Crystal record: Zn2HgIn3P3S3 (Cm)

This crystal was modelled from HgInPSe (R3m; itself a constructed crystal) by replacing Se by S, then replacing 66.7% of the Hg by Zn in an ordered pattern.

The geometry is from HSE06 (VASP, 450 eV cutoff) under symmetry constraints. Values from r2SCAN (VASP) follow a separate relaxation.

Computing times, on virtual CPUs of a shared AMD EPYC server
Method | k-points | One run
HSE06 (VASP) | 2×2×2 | 6.7 min on 8 CPUs
r2SCAN (VASP) | 4×4×4 | 3.7 min on 8 CPUs
Hartree-Fock (VASP) | 2×2×2 | 2.9 min on 12 CPUs
One run is the wall time to compute the 12-atom cell from scratch, at fixed geometry with those k-points, plus any analysis of its bands, orbitals and charges, which differs between methods. Semilocal runs correct the energies, forces and stresses of HSE06 (VASP) for a coarse k-mesh, and a single run's time leaves them out.

Spin-orbit coupling is left out of the properties listed below, though the crystal holds Hg. The formation energy's elemental references include orthorhombic P and the S8 molecule. The HSE06 k-mesh is coarse, which can put its gap about 0.1 eV off.

The crystal is monoclinic (Cm). Its primitive cell in extended XYZ format, in Å:
12
Lattice="-6.1284 -3.5383 0.0019 6.1306 -3.542 -0.0009 2.0413 1.1785 6.6185" pbc="T T T"
P -0.009 -2.366 4.179
P -4.076 -2.366 4.419
P 4.086 -2.349 4.417
S 0.12 -4.802 0.975
S 1.936 -1.243 0.981
S 4.076 -4.577 0.974
In 0.014 -4.781 3.505
In 2.076 -1.162 3.506
In 4.042 -4.68 3.504
Zn 0.004 -0.004 0.18
Zn 2.043 -3.535 0.18
Hg -2.048 -3.543 0.023

At 0 K, the machine-learned potential PET-MAD-S 1.6+D3(BJ) finds no imaginary vibration in a supercell of 24 atoms. Its HSE06 energy of mixing from HgInPS and ZnInPS in the R3m structure is −4 meV/atom.

Method | Band gap (eV) | Formation energy (eV/atom) | Volume per atom (Å³)
HSE06 | 1.44 | −0.489 | 23.94
r2SCAN | 0.96 | −0.521 | 23.83

In HSE06 the gap is direct in this ordered cell; the valence edge is mainly P p. Hartree-Fock typically makes a semiconductor's gap 5.9 eV too wide. Hartree-Fock in the program VASP disagrees on the band gap, giving 7.33 eV. PBEsol in the program VASP disagrees on the band gap, giving 0.49 eV.